Relaxed crystal structures

SrCa2Zr2O7 (Cmc21), relaxed in r2SCAN:
{"group": "Cmc2_1", "cell": {"a": 19.959, "b": 5.742, "c": 5.827}, "sites": [["Sr", "4a", 0, 0.7593, 0.535], ["Ca", "8b", 0.1924, 0.7665, 0.4458], ["Zr", "8b", 0.1045, 0.7493, -0.0061], ["O", "4a", 0, 0.6739, 0.9797], ["O", "8b", 0.0865, 0.9552, 0.2932], ["O", "8b", 0.1224, 0.548, 0.701], ["O", "8b", 0.2032, 0.8448, 0.0423]]}

BaCa2Zr2O7 (Cmc21), relaxed in r2SCAN:
{"group": "Cmc2_1", "cell": {"a": 20.095, "b": 5.854, "c": 5.865}, "sites": [["Ba", "4a", 0, 0.7572, 0.515], ["Ca", "8b", 0.192, 0.7743, 0.4545], ["Zr", "8b", 0.1073, 0.7491, -0.005], ["O", "4a", 0, 0.7026, 1.0017], ["O", "8b", 0.0938, 0.9707, 0.2829], ["O", "8b", 0.1223, 0.5348, 0.7158], ["O", "8b", 0.2051, 0.8391, 0.0437]]}
